Relaxed structures from a DFT study of Al on Ge's site at the 30° Shockley partial in Ge (Fd-3m)

They can include metastable forms and reference structures, such as a clean host or a free molecule. Learned potentials proposed many of the starting structures, and made any amorphous part.

The defect in the dipole's cell (AlGe575, charge +1), relaxed in r2SCAN:
576
Lattice="21.4749 -19.7064 0.976 20.3655 19.7064 -0.8394 0 0 16.0607" pbc="T T T"
Ge 12.512 9.423 -0.339
Ge 28.773 10.252 -0.281
Ge 17.222 6.146 -0.166
Ge 26.497 6.96 -0.19
Ge 19.522 9.419 -0.155
Ge 26.472 9.412 -0.201
Ge 14.85 10.236 -0.219
Ge 21.842 10.234 -0.152
Ge 14.875 12.707 -0.197
Ge 21.944 2.861 -0.054
Ge 17.278 3.685 -0.095
Ge 24.249 3.684 -0.08
Ge 24.189 6.14 -0.139
Ge 19.544 6.958 -0.138
Ge 21.848 12.696 -0.121
Ge 17.213 13.518 -0.131
Ge 24.164 13.515 -0.15
Ge 17.273 15.982 -0.053
Ge 24.202 15.974 -0.08
Ge 19.613 16.811 -0.029
Ge 19.747 -0.415 0.087
Ge 15.198 0.405 0.074
Ge 22.048 0.403 0.064
Ge 12.932 -0.428 0.154
Ge 12.969 -2.9 0.287
Ge 26.897 -2.865 0.269
Ge 29.329 -6.951 0.426
Ge 10.746 -6.3 0.461
Ge 31.661 -6.093 0.526
Ge 10.738 -3.893 0.457
Ge 31.674 -3.599 0.465
Ge 8.408 -7.021 0.581
Ge 6.139 -2.892 0.697
Ge 34.03 -2.811 0.889
Ge 6.204 -0.407 0.872
Ge 3.947 0.431 0.974
Ge 41.301 -0.423 1.118
Ge 39.015 0.406 1.155
Ge 4.232 2.889 1.205
Ge 34.202 -0.355 1.34
Ge 6.6 3.691 1.28
Ge 6.648 6.158 1.37
Ge 34.573 3.785 1.496
Ge 34.582 6.217 1.56
Ge 8.996 6.942 1.58
Ge 11.346 10.27 1.64
Ge 32.273 2.988 1.735
Ge 13.71 6.138 1.745
Ge 29.964 7.006 1.674
Ge 29.945 9.447 1.696
Ge 9.598 -0.651 1.791
Ge 11.433 2.812 1.752
Ge 13.753 3.671 1.831
Ge 27.67 6.153 1.806
Ge 16.038 6.958 1.825
Ge 16.025 9.424 1.802
Ge 18.354 10.237 1.849
Ge 25.313 10.227 1.815
Ge 25.311 12.679 1.839
Ge 18.458 2.863 1.937
Ge 25.423 2.866 1.927
Ge 20.771 3.679 1.942
Ge 27.718 3.697 1.863
Ge 20.711 6.138 1.88
Ge 23.026 6.954 1.869
Ge 23 9.411 1.853
Ge 18.37 12.701 1.88
Ge 20.695 13.519 1.895
Ge 30.087 -0.392 2.03
Ge 25.559 0.408 2.019
Ge 20.749 15.98 1.973
Ge 23.072 16.808 1.951
Ge 16.285 -0.419 2.134
Ge 23.257 -0.416 2.061
Ge 11.747 0.385 2.134
Ge 18.587 0.407 2.092
Ge 18.762 -16.822 2.193
Ge 21.081 -15.988 2.175
Ge 21.072 -3.688 2.212
Ge 16.422 -2.876 2.228
Ge 23.385 -2.872 2.215
Ge 21.142 -13.527 2.256
Ge 16.527 -12.686 2.315
Ge 23.466 -12.708 2.269
Ge 16.529 -10.235 2.341
Ge 23.485 -10.245 2.302
Ge 18.84 -9.419 2.3
Ge 25.813 -9.432 2.347
Ge 18.817 -6.962 2.285
Ge 25.802 -6.967 2.326
Ge 21.13 -6.146 2.273
Ge 14.128 -3.71 2.293
Ge 28.089 -3.68 2.321
Ge 14.173 -6.166 2.35
Ge 28.13 -6.147 2.406
Ge 9.58 -3.007 2.431
Ge 30.408 -2.82 2.395
Ge 32.232 0.634 2.409
Ge 30.493 -10.279 2.511
Ge 11.897 -9.46 2.461
Ge 11.881 -7.02 2.481
Ge 32.842 -6.95 2.569
Ge 7.253 -6.216 2.607
Ge 7.274 -3.776 2.651
Ge 35.191 -6.166 2.779
Ge 7.577 0.379 2.799
Ge 35.234 -3.699 2.86
Ge 37.599 -2.89 2.935
Ge 2.837 -0.425 2.977
Ge 0.553 0.418 3.042
Ge 37.874 -0.427 3.157
Ge 35.601 0.39 3.265
Ge 7.799 2.826 3.27
Ge 35.691 2.879 3.454
Ge 10.175 6.082 3.624
Ge 33.429 7.021 3.581
Ge 10.171 3.586 3.685
Ge 31.107 3.884 3.7
Ge 31.094 6.291 3.699
Ge 12.509 6.938 3.725
Ge 12.513 9.423 3.677
Ge 28.789 10.237 3.732
Ge 26.508 6.966 3.821
Ge 26.478 9.419 3.812
Ge 14.85 10.238 3.799
Ge 14.87 12.711 3.826
Ge 14.948 2.855 3.883
Ge 28.876 2.889 3.871
Ge 17.271 3.678 3.923
Ge 24.256 3.682 3.932
Ge 17.215 6.139 3.85
Ge 24.2 6.14 3.874
Ge 19.538 6.955 3.878
Ge 19.522 9.417 3.859
Ge 21.842 10.235 3.863
Ge 21.856 12.697 3.891
Ge 17.207 13.52 3.889
Ge 24.175 13.515 3.863
Ge 24.225 15.976 3.93
Ge 28.901 0.417 4.008
Ge 21.951 2.863 3.959
Ge 17.261 15.985 3.974
Ge 19.599 16.809 3.993
Ge 19.795 -0.412 4.089
Ge 26.637 -0.415 4.085
Ge 15.074 0.401 4.122
Ge 22.095 0.406 4.066
Ge 22.22 -16.816 4.178
Ge 17.63 -15.989 4.226
Ge 24.558 -15.986 4.196
Ge 17.595 -3.693 4.235
Ge 24.563 -3.695 4.248
Ge 19.899 -2.87 4.208
Ge 12.765 -0.454 4.232
Ge 17.672 -13.529 4.302
Ge 24.622 -13.524 4.28
Ge 19.986 -12.705 4.271
Ge 26.961 -12.713 4.343
Ge 19.997 -10.244 4.304
Ge 22.316 -9.427 4.305
Ge 15.347 -6.97 4.347
Ge 22.296 -6.967 4.29
Ge 24.618 -6.155 4.317
Ge 17.653 -6.15 4.293
Ge 12.97 -2.902 4.31
Ge 26.878 -2.864 4.288
Ge 13.067 -10.256 4.442
Ge 26.988 -10.243 4.369
Ge 15.369 -9.422 4.358
Ge 29.336 -6.948 4.44
Ge 29.327 -9.431 4.489
Ge 10.699 -6.172 4.485
Ge 31.674 -6.093 4.537
Ge 10.681 -3.708 4.489
Ge 31.687 -3.599 4.471
Ge 8.405 -7.021 4.598
Ge 6.184 -2.923 4.703
Ge 6.404 -0.457 4.82
Ge 34.076 -2.853 4.869
Ge 4.102 0.41 4.94
Ge 32.304 0.637 4.962
Ge 41.22 -0.424 5.166
Ge 38.926 0.413 5.237
Ge 4.256 2.879 5.209
Ge 34.449 -0.421 5.266
Ge 6.616 3.682 5.276
Ge 6.658 6.152 5.374
Ge 34.589 3.774 5.484
Ge 32.292 2.993 5.616
Ge 34.593 6.212 5.56
Ge 9.002 6.94 5.59
Ge 29.954 7.019 5.743
Ge 29.942 9.456 5.739
Ge 11.345 10.271 5.655
Ge 11.402 2.794 5.782
Ge 13.699 6.124 5.764
Ge 27.662 6.158 5.829
Ge 16.032 6.947 5.841
Ge 16.025 9.414 5.816
Ge 25.311 10.223 5.83
Ge 30.258 -0.37 5.939
Ge 18.463 2.864 5.949
Ge 13.736 3.652 5.851
Ge 27.708 3.703 5.874
Ge 20.714 6.139 5.891
Ge 23.028 6.953 5.88
Ge 22.999 9.41 5.867
Ge 18.354 10.231 5.862
Ge 18.375 12.696 5.891
Ge 25.306 12.675 5.86
Ge 20.701 13.516 5.906
Ge 25.415 2.868 5.952
Ge 20.775 3.68 5.954
Ge 20.758 15.978 5.981
Ge 23.083 16.809 5.955
Ge 16.324 -0.419 6.1
Ge 23.222 -0.418 6.111
Ge 18.615 0.408 6.074
Ge 25.511 0.411 6.087
Ge 18.751 -16.82 6.224
Ge 21.075 -15.987 6.198
Ge 21.067 -3.69 6.23
Ge 16.427 -2.877 6.234
Ge 23.378 -2.874 6.234
Ge 21.135 -13.526 6.274
Ge 16.533 -12.688 6.323
Ge 23.46 -12.703 6.287
Ge 23.484 -10.24 6.317
Ge 18.84 -9.42 6.316
Ge 18.813 -6.964 6.305
Ge 25.808 -6.959 6.34
Ge 21.126 -6.149 6.291
Ge 14.134 -3.712 6.314
Ge 28.104 -3.664 6.331
Ge 11.575 0.359 6.256
Ge 16.529 -10.236 6.355
Ge 25.814 -9.426 6.364
Ge 11.884 -7.022 6.446
Ge 14.179 -6.167 6.359
Ge 28.14 -6.135 6.416
Ge 30.438 -2.806 6.4
Ge 30.494 -10.28 6.525
Ge 11.896 -9.459 6.452
Ge 32.836 -6.949 6.589
Ge 7.246 -6.222 6.629
Ge 9.548 -2.996 6.58
Ge 7.253 -3.785 6.7
Ge 35.181 -6.16 6.804
Ge 35.219 -3.689 6.899
Ge 2.898 -0.422 6.929
Ge 7.395 0.417 6.921
Ge 37.579 -2.886 6.967
Ge 0.608 0.417 7.005
Ge 37.739 -0.416 7.24
Ge 9.53 -0.644 7.254
Ge 7.764 2.849 7.304
Ge 35.435 0.448 7.363
Ge 35.654 2.915 7.487
Ge 10.166 6.086 7.643
Ge 33.435 7.01 7.591
Ge 10.153 3.593 7.707
Ge 31.159 3.708 7.699
Ge 31.138 6.168 7.704
Ge 12.504 6.938 7.741
Ge 12.512 9.421 7.691
Ge 26.495 6.962 7.842
Ge 26.471 9.413 7.83
Ge 14.852 10.231 7.809
Ge 28.771 10.254 7.751
Ge 14.878 12.701 7.834
Ge 14.962 2.854 7.895
Ge 28.872 2.892 7.878
Ge 17.278 3.685 7.936
Ge 17.222 6.145 7.865
Ge 24.188 6.141 7.892
Ge 19.544 6.957 7.892
Ge 19.523 9.418 7.875
Ge 21.842 10.233 7.878
Ge 21.85 12.695 7.909
Ge 17.215 13.516 7.898
Ge 24.165 13.514 7.88
Ge 24.203 15.973 7.95
Ge 29.067 0.443 7.958
Ge 21.943 2.861 7.977
Ge 24.248 3.685 7.951
Ge 17.275 15.98 7.983
Ge 19.615 16.808 8.002
Ge 19.746 -0.415 8.119
Ge 26.761 -0.411 8.063
Ge 15.199 0.405 8.104
Ge 22.045 0.404 8.097
Ge 22.234 -16.817 8.186
Ge 24.57 -15.989 8.2
Ge 19.891 -2.872 8.225
Ge 12.933 -0.427 8.184
Ge 17.613 -15.989 8.253
Ge 17.663 -13.527 8.322
Ge 24.627 -13.527 8.288
Ge 19.98 -12.707 8.29
Ge 19.997 -10.245 8.32
Ge 22.317 -9.426 8.322
Ge 22.301 -6.965 8.304
Ge 17.642 -6.15 8.31
Ge 24.624 -6.15 8.331
Ge 17.587 -3.692 8.253
Ge 24.569 -3.688 8.26
Ge 12.969 -2.899 8.318
Ge 26.891 -2.865 8.299
Ge 26.967 -12.721 8.352
Ge 26.989 -10.249 8.382
Ge 15.363 -9.431 8.373
Ge 15.335 -6.977 8.365
Ge 13.052 -10.248 8.455
Ge 29.325 -9.433 8.503
Ge 29.33 -6.949 8.456
Ge 10.745 -6.298 8.492
Ge 10.738 -3.891 8.488
Ge 31.668 -3.597 8.495
Ge 8.408 -7.02 8.613
Ge 31.664 -6.093 8.557
Ge 6.14 -2.893 8.726
Ge 34.039 -2.834 8.904
Ge 6.206 -0.407 8.899
Ge 3.95 0.431 9.001
Ge 41.292 -0.425 9.14
Ge 39.004 0.412 9.21
Ge 4.232 2.888 9.236
Ge 6.6 3.69 9.31
Ge 34.259 -0.386 9.373
Ge 6.648 6.157 9.4
Ge 34.569 3.762 9.544
Ge 34.586 6.203 9.582
Ge 8.996 6.941 9.61
Ge 29.961 7.011 9.711
Ge 29.943 9.45 9.728
Ge 11.346 10.267 9.669
Ge 9.598 -0.65 9.822
Ge 11.433 2.812 9.783
Ge 32.26 3.001 9.751
Ge 13.71 6.137 9.775
Ge 27.668 6.154 9.837
Ge 16.025 9.424 9.834
Ge 25.312 10.228 9.846
Ge 13.753 3.671 9.862
Ge 27.718 3.699 9.896
Ge 20.711 6.139 9.911
Ge 16.038 6.958 9.856
Ge 23.025 6.955 9.901
Ge 23 9.412 9.885
Ge 18.355 10.235 9.878
Ge 18.371 12.698 9.91
Ge 25.31 12.679 9.87
Ge 20.696 13.518 9.924
Ge 30.091 -0.398 10.048
Ge 18.457 2.863 9.968
Ge 25.422 2.867 9.959
Ge 20.771 3.68 9.973
Ge 20.75 15.979 10.005
Ge 23.072 16.808 9.98
Ge 23.254 -0.416 10.093
Ge 18.586 0.407 10.124
Ge 25.555 0.409 10.053
Ge 18.763 -16.821 10.236
Ge 21.083 -15.989 10.207
Ge 21.071 -3.689 10.242
Ge 23.384 -2.873 10.246
Ge 16.285 -0.418 10.165
Ge 11.747 0.386 10.165
Ge 21.139 -13.528 10.287
Ge 16.528 -12.693 10.347
Ge 23.465 -12.71 10.299
Ge 23.483 -10.246 10.332
Ge 18.839 -9.422 10.33
Ge 18.816 -6.964 10.315
Ge 21.129 -6.148 10.303
Ge 14.128 -3.709 10.323
Ge 28.085 -3.682 10.35
Ge 16.422 -2.876 10.258
Ge 16.528 -10.239 10.371
Ge 25.812 -9.433 10.377
Ge 25.801 -6.968 10.356
Ge 14.173 -6.165 10.38
Ge 28.129 -6.148 10.436
Ge 30.405 -2.826 10.428
Ge 32.238 0.644 10.378
Ge 30.492 -10.28 10.541
Ge 11.896 -9.458 10.491
Ge 11.88 -7.018 10.511
Ge 9.579 -3.006 10.462
Ge 32.84 -6.954 10.6
Ge 7.253 -6.216 10.639
Ge 7.274 -3.776 10.682
Ge 35.19 -6.172 10.804
Ge 7.577 0.379 10.828
Ge 35.236 -3.709 10.892
Ge 37.602 -2.896 10.973
Ge 2.838 -0.425 10.999
Ge 0.555 0.417 11.064
Ge 37.885 -0.435 11.212
Ge 35.611 0.374 11.316
Ge 7.799 2.826 11.3
Ge 35.692 2.867 11.504
Ge 33.433 7.015 11.606
Ge 10.171 3.586 11.715
Ge 31.115 3.876 11.738
Ge 10.174 6.082 11.654
Ge 31.098 6.285 11.729
Ge 12.512 9.423 11.708
Ge 12.509 6.939 11.755
Ge 26.477 9.419 11.844
Ge 14.848 10.242 11.829
Ge 28.789 10.237 11.766
Ge 14.947 2.855 11.914
Ge 28.88 2.888 11.9
Ge 17.215 6.14 11.882
Ge 24.2 6.14 11.906
Ge 19.538 6.955 11.909
Ge 26.508 6.966 11.854
Ge 19.521 9.418 11.89
Ge 21.841 10.235 11.894
Ge 14.866 12.716 11.86
Ge 21.855 12.697 11.923
Ge 17.208 13.515 11.918
Ge 24.174 13.516 11.894
Ge 28.915 0.416 12.034
Ge 21.952 2.863 11.99
Ge 17.271 3.678 11.954
Ge 24.257 3.682 11.964
Ge 17.263 15.975 12.009
Ge 24.223 15.977 11.961
Ge 19.598 16.809 12.022
Ge 19.795 -0.413 12.12
Ge 26.647 -0.415 12.112
Ge 22.095 0.406 12.098
Ge 22.219 -16.817 12.21
Ge 24.557 -15.987 12.226
Ge 19.899 -2.87 12.238
Ge 15.073 0.402 12.153
Ge 17.629 -15.995 12.268
Ge 17.671 -13.533 12.338
Ge 24.621 -13.525 12.31
Ge 19.985 -12.707 12.304
Ge 19.996 -10.245 12.335
Ge 22.316 -9.428 12.336
Ge 22.296 -6.967 12.32
Ge 17.653 -6.15 12.323
Ge 24.618 -6.155 12.348
Ge 17.596 -3.694 12.266
Ge 24.564 -3.694 12.278
Ge 12.97 -2.902 12.34
Ge 26.88 -2.864 12.319
Ge 12.765 -0.454 12.263
Ge 26.959 -12.715 12.373
Ge 26.986 -10.245 12.399
Ge 15.37 -9.423 12.387
Ge 15.347 -6.971 12.376
Ge 13.068 -10.26 12.466
Ge 29.324 -9.435 12.519
Ge 29.333 -6.954 12.47
Ge 10.699 -6.171 12.515
Ge 10.68 -3.708 12.52
Ge 31.683 -3.614 12.498
Ge 8.405 -7.021 12.63
Ge 31.668 -6.102 12.567
Ge 6.183 -2.923 12.733
Ge 6.402 -0.456 12.849
Ge 34.063 -2.865 12.881
Ge 32.338 0.614 12.941
Ge 4.099 0.41 12.968
Ge 41.235 -0.424 13.189
Ge 4.255 2.879 13.239
Ge 34.464 -0.469 13.304
Ge 38.948 0.4 13.292
Ge 6.615 3.682 13.306
Ge 6.657 6.152 13.405
Ge 34.605 3.779 13.54
Ge 32.313 2.968 13.638
Ge 34.593 6.213 13.585
Ge 9.002 6.94 13.62
Ge 11.344 10.272 13.686
Ge 11.401 2.795 13.813
Ge 13.698 6.125 13.795
Ge 29.96 7.011 13.776
Ge 16.023 9.418 13.847
Ge 29.945 9.45 13.77
Ge 13.735 3.653 13.882
Ge 27.713 3.701 13.904
Ge 20.714 6.139 13.922
Ge 27.665 6.156 13.859
Ge 16.03 6.95 13.872
Ge 23.027 6.954 13.911
Ge 22.999 9.41 13.898
Ge 18.353 10.232 13.894
Ge 25.311 10.224 13.862
Ge 18.373 12.696 13.923
Ge 25.305 12.675 13.891
Ge 20.699 13.518 13.936
Ge 30.284 -0.367 13.956
Ge 18.462 2.864 13.98
Ge 25.419 2.867 13.982
Ge 20.775 3.681 13.985
Ge 20.757 15.98 14.012
Ge 23.082 16.81 13.986
Ge 16.324 -0.42 14.131
Ge 23.229 -0.417 14.141
Ge 18.615 0.408 14.105
Ge 25.521 0.41 14.116
Ge 21.07 -15.987 14.23
Ge 18.748 -16.825 14.269
Ge 21.136 -13.525 14.307
Ge 23.461 -12.703 14.317
Ge 23.485 -10.239 14.348
Ge 18.841 -9.419 14.347
Ge 18.815 -6.962 14.334
Ge 21.128 -6.148 14.321
Ge 14.134 -3.713 14.344
Ge 21.069 -3.689 14.26
Ge 16.427 -2.877 14.264
Ge 23.381 -2.873 14.265
Ge 11.574 0.359 14.287
Ge 16.534 -12.685 14.356
Ge 16.53 -10.234 14.384
Ge 25.815 -9.425 14.394
Ge 25.81 -6.958 14.37
Ge 14.179 -6.168 14.388
Ge 28.141 -6.135 14.447
Ge 28.11 -3.662 14.361
Ge 30.445 -2.806 14.427
Ge 11.898 -9.463 14.479
Ge 11.885 -7.025 14.474
Ge 30.494 -10.28 14.555
Ge 32.838 -6.948 14.62
Ge 9.547 -2.997 14.61
Ge 7.245 -6.221 14.66
Ge 7.252 -3.784 14.731
Ge 35.178 -6.144 14.836
Ge 35.217 -3.67 14.932
Ge 37.591 -2.873 14.991
Ge 2.9 -0.421 14.96
Ge 0.611 0.416 15.038
Ge 7.391 0.417 14.952
Ge 9.528 -0.644 15.284
Ge 37.729 -0.409 15.263
Ge 7.763 2.849 15.335
Al 35.415 0.446 15.402
Ge 35.669 2.903 15.535
Ge 33.438 7.01 15.62
Ge 10.152 3.593 15.738
Ge 31.174 3.683 15.73
Ge 10.165 6.087 15.674
Ge 31.148 6.15 15.734
Ge 12.503 6.939 15.772
Ge 14.962 2.855 15.925
Ge 28.879 2.89 15.908
Ge 29.085 0.442 15.982
Ge 26.775 -0.411 16.092
Ge 22.233 -16.817 16.216
Ge 24.569 -15.989 16.23
Ge 17.6 -15.964 16.285
Ge 24.628 -13.527 16.318
Ge 19.987 -12.695 16.321
Ge 22.305 -6.96 16.335
Ge 17.642 -6.15 16.34
Ge 17.587 -3.692 16.283
Ge 24.573 -3.686 16.29
Ge 19.892 -2.872 16.255
Ge 17.675 -13.513 16.354
Ge 26.966 -12.722 16.383
Ge 20.003 -10.236 16.351
Ge 26.989 -10.25 16.412
Ge 15.363 -9.431 16.403
Ge 22.321 -9.421 16.352
Ge 15.335 -6.977 16.394
Ge 24.627 -6.147 16.361
Ge 13.052 -10.248 16.484
Ge 29.324 -9.434 16.534
